Relaxed structures: K0.5Na0.5Ta0.5Sb0.5O3/PbTiO3 on NdScO3(001)

Each layer is strained to the substrate's lattice, and an alloy is one ordered cell. In a superlattice, the layers' middles were held while the interfaces relaxed.

A superlattice of the two layers (K5Na6O72Pb13Sb5Ta6Ti13), relaxed in r2SCAN:
120
Lattice="5.683 0 0 0 5.683 0 0.0005 -0.0001 46.7017" pbc="T T T"
Ta 0.054 0.001 0.045
O 4.259 1.443 0.045
O 4.262 4.24 0.044
Ti 2.962 2.837 0.072
Na 0.112 2.842 2.032
O 2.763 2.842 1.959
O 0.036 5.681 1.989
K 2.856 5.682 1.96
Sb 0.004 0 3.94
O 1.402 1.437 3.944
O 4.276 1.436 3.902
Ta 2.846 2.841 3.915
O 1.402 4.245 3.945
O 4.276 4.245 3.903
K 2.842 0 5.887
Na 0.01 2.841 5.907
O 2.856 2.841 5.892
O 5.667 5.682 5.886
Ta 0 0 7.844
O 1.405 1.434 7.842
O 4.28 1.436 7.846
Sb 2.842 2.841 7.844
O 1.404 4.247 7.843
O 4.278 4.248 7.847
O 0.002 0.001 9.808
K 2.842 0 9.805
Na 0.001 2.841 9.806
O 2.839 2.841 9.803
Sb 0 0 11.767
O 1.407 1.437 11.769
O 4.278 1.438 11.765
Ta 2.842 2.841 11.767
O 1.406 4.245 11.768
O 4.276 4.246 11.764
K 2.842 0 13.728
Na 0 2.842 13.727
O 2.845 2.842 13.73
O 5.681 5.682 13.725
O 1.399 1.435 15.671
O 4.278 1.436 15.703
Sb 2.839 2.841 15.686
O 1.399 4.248 15.665
O 4.277 4.248 15.698
Ta 0.003 5.681 15.684
K 2.841 0 17.639
Na 0.042 2.841 17.599
O 2.777 2.85 17.634
O 0.036 5.673 17.652
O 4.267 1.432 19.545
Sb 0.02 0.001 19.608
Ta 2.867 2.839 19.611
O 4.258 4.266 19.571
O 1.411 1.433 19.652
O 1.406 4.25 19.67
O 5.509 0.031 21.547
Na 0.212 2.812 21.625
O 2.895 2.833 21.55
Pb 3.029 5.666 21.738
O 1.405 1.387 23.437
O 1.356 4.255 23.413
Ti 2.981 2.832 23.506
Ti 0.189 5.676 23.497
O 4.212 1.437 23.578
O 4.169 4.285 23.56
Pb 0.058 2.848 25.366
O 2.706 2.856 25.43
O 0.125 5.664 25.422
Pb 2.881 5.676 25.466
O 4.324 1.41 27.259
O 4.326 4.268 27.271
Ti 5.54 0.003 27.356
Ti 2.716 2.842 27.373
O 1.485 1.429 27.459
O 1.489 4.251 27.47
Pb 2.635 0.004 29.32
O 5.631 0 29.301
O 3.049 2.836 29.307
Pb 5.551 2.847 29.296
O 1.421 1.421 31.111
O 1.422 4.263 31.111
Ti 0.001 0 31.237
Ti 2.842 2.841 31.237
O 4.262 1.42 31.364
O 4.263 4.262 31.364
O 0.16 0 33.17
Pb 2.874 0 33.17
O 2.682 2.841 33.17
Pb 5.652 2.842 33.17
O 4.262 1.42 34.977
O 4.263 4.262 34.977
Ti 0.001 0 35.103
Ti 2.842 2.841 35.103
O 1.421 1.421 35.23
O 1.422 4.263 35.23
Pb 2.81 0 37.037
O 5.524 0 37.037
Pb 0.032 2.841 37.037
O 3.002 2.841 37.037
O 1.371 1.409 38.849
O 1.374 4.28 38.848
Ti 0.11 0 38.951
Ti 2.969 2.837 38.992
O 4.218 1.43 39.096
O 4.22 4.251 39.096
Pb 0.007 2.839 40.902
O 2.671 2.851 40.901
O 0.161 5.682 40.903
Pb 2.84 5.661 40.903
O 4.311 1.412 42.726
O 4.306 4.282 42.726
Ti 5.558 0.001 42.797
O 1.468 1.423 42.943
Ti 2.713 2.832 42.874
O 1.466 4.257 42.947
Pb 2.765 5.655 44.745
O 5.577 0.003 44.767
O 2.988 2.85 44.771
Pb 5.628 2.839 44.794
O 1.394 1.416 46.623
O 1.398 4.273 46.618
